Relaxed structures: Fm-3m LiI(100) on P-4m2 InGaAs2(100) [zincblende (110)]

4 cells of LiI(100) on 3 of InGaAs2(100), with [001] along [001]; the film is strained by +3.7% and −0.7% in the plane and −0.7% along its normal. The learned potential PET-MAD placed the film on the substrate, for up to three pairs of terminations. DFT then relaxed up to 6 Å on each side of the interface, with the rest of the substrate held and the rest of the film rigid, and the same atoms of each slab alone.

The interface (36 As, 18 Ga, 28 I, 18 In and 28 Li atoms), relaxed in r2SCAN+rVV10:
128
Lattice="0 5.929 0 -12.3861 0 0 0 0 57.6" pbc="T T F"
As -8.261 1.472 6.701
As -4.133 1.472 6.701
As -0.004 1.472 6.701
Ga -10.325 2.571 7.469
Ga -6.197 2.571 7.469
Ga -2.068 2.571 7.469
In -8.256 0.029 8.935
In -4.128 0.029 8.935
In 0.001 0.029 8.935
As -10.323 4.346 9.13
As -6.194 4.346 9.13
As -2.065 4.346 9.13
As -12.384 1.565 11.106
As -8.255 1.565 11.106
As -4.127 1.565 11.106
Ga -10.32 2.944 11.172
Ga -6.191 2.944 11.172
Ga -2.063 2.944 11.172
In -8.257 0 13.207
In -4.129 0 13.207
In 0 0 13.207
As -10.322 4.327 13.207
As -6.193 4.327 13.207
As -2.064 4.327 13.207
As -8.257 1.602 15.272
As -4.129 1.602 15.272
As 0 1.602 15.272
Ga -10.322 2.965 15.272
Ga -6.193 2.965 15.272
Ga -2.064 2.965 15.272
In -8.257 0 17.336
In -4.129 0 17.336
In 0 0 17.336
As -10.322 4.327 17.336
As -6.193 4.327 17.336
As -2.064 4.327 17.336
As -8.257 1.602 19.4
As -4.129 1.602 19.4
As 0 1.602 19.4
Ga -10.322 2.965 19.4
Ga -6.193 2.965 19.4
Ga -2.064 2.965 19.4
In -8.257 0 21.465
In -4.129 0 21.465
In 0 0 21.465
As -10.322 4.327 21.465
As -6.193 4.327 21.465
As -2.064 4.327 21.465
As -8.257 1.602 23.529
As -4.129 1.602 23.529
As 0 1.602 23.529
Ga -10.322 2.965 23.529
Ga -6.193 2.965 23.529
Ga -2.064 2.965 23.529
In -8.262 0.002 25.595
In -4.126 0.004 25.596
As -10.315 4.3 25.622
As -6.192 4.329 25.573
As -2.058 4.331 25.57
In -12.371 5.928 25.593
As -8.223 1.623 27.688
As -4.121 1.623 27.668
As -0.019 1.624 27.682
Ga -10.315 2.949 27.724
Ga -6.154 3.031 27.676
Ga -2.086 3.029 27.667
In -8.211 5.537 29.308
In -0.028 5.55 29.313
In -4.116 5.674 29.455
As -6.145 4.116 29.864
As -2.088 4.112 29.853
As -10.318 4.159 29.88
I -4.081 0.964 32.47
Li -10.371 3.863 32.633
I -10.551 0.966 33.006
Li -3.918 3.945 33.066
Li -1.196 1.016 33.336
I -7.51 3.961 33.265
I -1.048 3.955 33.328
Li -7.736 1.035 33.416
Li -10.556 0.977 36.036
I -4.289 3.94 35.983
Li -7.491 3.956 36.076
Li -1.048 3.953 36.132
I -7.32 0.987 36.156
Li -4.296 0.976 36.217
I -1.248 0.983 36.165
I -10.47 3.941 36.19
I -10.479 0.979 39.086
Li -7.382 0.979 39.086
I -4.286 0.979 39.086
Li -1.189 0.979 39.086
Li -10.479 3.944 39.086
I -7.382 3.944 39.086
Li -4.286 3.944 39.086
I -1.189 3.944 39.086
Li -10.479 0.979 42.05
I -7.382 0.979 42.05
Li -4.286 0.979 42.05
I -1.189 0.979 42.05
I -10.479 3.944 42.05
Li -7.382 3.944 42.05
I -4.286 3.944 42.05
Li -1.189 3.944 42.05
I -10.479 0.979 45.013
Li -7.382 0.979 45.013
I -4.286 0.979 45.013
Li -1.189 0.979 45.013
Li -10.479 3.944 45.013
I -7.382 3.944 45.013
Li -4.286 3.944 45.013
I -1.189 3.944 45.013
I -7.381 0.98 47.909
I -1.188 0.98 47.909
I -10.477 3.944 47.909
I -4.284 3.944 47.909
Li -10.457 0.989 48.033
Li -4.264 0.989 48.033
Li -7.36 3.953 48.033
Li -1.167 3.953 48.033
Li -7.378 0.985 50.693
Li -1.185 0.985 50.693
Li -10.474 3.949 50.693
Li -4.281 3.949 50.693
I -10.473 0.981 50.943
I -4.28 0.981 50.943
I -7.377 3.945 50.943
I -1.184 3.945 50.943

The strained slab of Fm-3m LiI(100) alone (28 I and 28 Li atoms), relaxed in r2SCAN+rVV10:
56
Lattice="0 5.929 0 -12.3861 0 0 0 0 32" pbc="T T F"
I -10.468 0.989 7.102
I -4.273 0.971 7.099
I -1.166 3.941 7.098
I -7.372 3.961 7.102
Li -7.509 1 7.368
Li -1.311 0.995 7.362
Li -10.629 3.961 7.367
Li -4.466 3.952 7.378
Li -10.466 0.983 10.006
Li -4.248 0.957 9.989
Li -7.429 3.974 10.032
Li -1.192 3.96 10.008
I -7.368 0.988 10.146
I -1.172 0.97 10.139
I -10.458 3.942 10.147
I -4.261 3.938 10.147
I -10.472 0.978 13.044
Li -7.375 0.978 13.044
I -4.279 0.978 13.044
Li -1.182 0.978 13.044
Li -10.472 3.943 13.044
I -7.375 3.943 13.044
Li -4.279 3.943 13.044
I -1.182 3.943 13.044
Li -10.472 0.978 16.008
I -7.375 0.978 16.008
Li -4.279 0.978 16.008
I -1.182 0.978 16.008
I -10.472 3.943 16.008
Li -7.375 3.943 16.008
I -4.279 3.943 16.008
Li -1.182 3.943 16.008
I -10.472 0.978 18.972
Li -7.375 0.978 18.972
I -4.279 0.978 18.972
Li -1.182 0.978 18.972
Li -10.472 3.943 18.972
I -7.375 3.943 18.972
Li -4.279 3.943 18.972
I -1.182 3.943 18.972
I -7.374 0.979 21.868
I -1.181 0.979 21.868
I -10.471 3.943 21.868
I -4.278 3.943 21.868
Li -10.45 0.988 21.991
Li -4.257 0.988 21.991
Li -7.354 3.952 21.991
Li -1.161 3.952 21.991
Li -7.371 0.984 24.652
Li -1.178 0.984 24.652
Li -10.467 3.948 24.652
Li -4.274 3.948 24.652
I -10.467 0.98 24.902
I -4.274 0.98 24.902
I -7.37 3.944 24.902
I -1.177 3.944 24.902

The interface (36 As, 18 Ga, 28 I, 18 In and 28 Li atoms), relaxed in r2SCAN+rVV10:
128
Lattice="0 5.929 0 -12.3861 0 0 0 0 57.6" pbc="T T F"
As -10.328 4.101 6.607
As -6.199 4.101 6.607
As -2.07 4.101 6.607
In -8.263 5.509 7.246
In -4.135 5.509 7.246
In -0.006 5.509 7.246
Ga -10.32 2.978 8.807
Ga -6.192 2.978 8.807
Ga -2.063 2.978 8.807
As -8.257 1.605 8.854
As -4.128 1.605 8.854
As 0 1.605 8.854
As -10.321 4.307 10.923
As -6.193 4.307 10.923
As -2.064 4.307 10.923
In -8.256 5.923 10.946
In -4.128 5.923 10.946
In 0.001 5.923 10.946
As -8.257 1.602 12.995
As -4.129 1.602 12.995
As 0 1.602 12.995
Ga -10.322 2.965 12.995
Ga -6.193 2.965 12.995
Ga -2.064 2.965 12.995
In -8.257 0 15.06
In -4.129 0 15.06
In 0 0 15.06
As -10.322 4.327 15.06
As -6.193 4.327 15.06
As -2.064 4.327 15.06
As -8.257 1.602 17.124
As -4.129 1.602 17.124
As 0 1.602 17.124
Ga -10.322 2.965 17.124
Ga -6.193 2.965 17.124
Ga -2.064 2.965 17.124
In -8.257 0 19.188
In -4.129 0 19.188
In 0 0 19.188
As -10.322 4.327 19.188
As -6.193 4.327 19.188
As -2.064 4.327 19.188
As -8.257 1.602 21.253
As -4.129 1.602 21.253
As 0 1.602 21.253
Ga -10.322 2.965 21.253
Ga -6.193 2.965 21.253
Ga -2.064 2.965 21.253
In -8.257 0 23.317
In -4.129 0 23.317
In 0 0 23.317
As -10.322 4.327 23.317
As -6.193 4.327 23.317
As -2.064 4.327 23.317
Ga -10.327 2.943 25.349
Ga -6.195 2.947 25.349
Ga -2.061 2.944 25.349
As -8.262 1.571 25.419
As -4.126 1.573 25.417
As -0.001 1.56 25.432
As -10.326 4.33 27.404
As -2.067 4.336 27.401
As -6.196 4.378 27.374
In -8.272 0.032 27.58
In -4.121 0.036 27.577
In -0.002 0.011 27.596
Ga -6.195 2.599 29.023
Ga -10.325 2.544 29.064
Ga -2.069 2.55 29.058
As -0.007 1.445 29.836
As -8.236 1.478 29.806
As -4.154 1.481 29.804
I -6.298 3.468 33.033
I -0.091 3.495 33.173
I -9.466 0.469 33.282
I -3.128 0.463 33.294
Li -0.222 0.54 33.297
Li -6.568 0.506 33.37
Li -9.581 3.434 33.477
Li -3.375 3.43 33.458
Li -6.276 3.46 36.133
Li -0.095 3.462 36.126
Li -9.432 0.475 36.187
I -6.299 0.488 36.186
Li -3.136 0.469 36.161
I -0.094 0.495 36.234
I -9.369 3.442 36.249
I -3.216 3.439 36.247
I -9.399 0.484 39.172
Li -6.303 0.484 39.172
I -3.206 0.484 39.172
Li -0.11 0.484 39.172
Li -9.399 3.448 39.172
I -6.303 3.448 39.172
Li -3.206 3.448 39.172
I -0.11 3.448 39.172
Li -9.399 0.484 42.136
I -6.303 0.484 42.136
Li -3.206 0.484 42.136
I -0.11 0.484 42.136
I -9.399 3.448 42.136
Li -6.303 3.448 42.136
I -3.206 3.448 42.136
Li -0.11 3.448 42.136
I -9.399 0.484 45.099
Li -6.303 0.484 45.099
I -3.206 0.484 45.099
Li -0.11 0.484 45.099
Li -9.399 3.448 45.099
I -6.303 3.448 45.099
Li -3.206 3.448 45.099
I -0.11 3.448 45.099
I -6.301 0.484 47.995
I -0.108 0.484 47.995
I -9.398 3.449 47.995
I -3.205 3.449 47.995
Li -9.377 0.493 48.119
Li -3.184 0.493 48.119
Li -6.281 3.457 48.119
Li -0.088 3.457 48.119
Li -6.298 0.489 50.779
Li -0.105 0.489 50.779
Li -9.395 3.454 50.779
Li -3.202 3.454 50.779
I -9.394 0.485 51.03
I -3.201 0.485 51.03
I -6.297 3.449 51.03
I -0.104 3.449 51.03
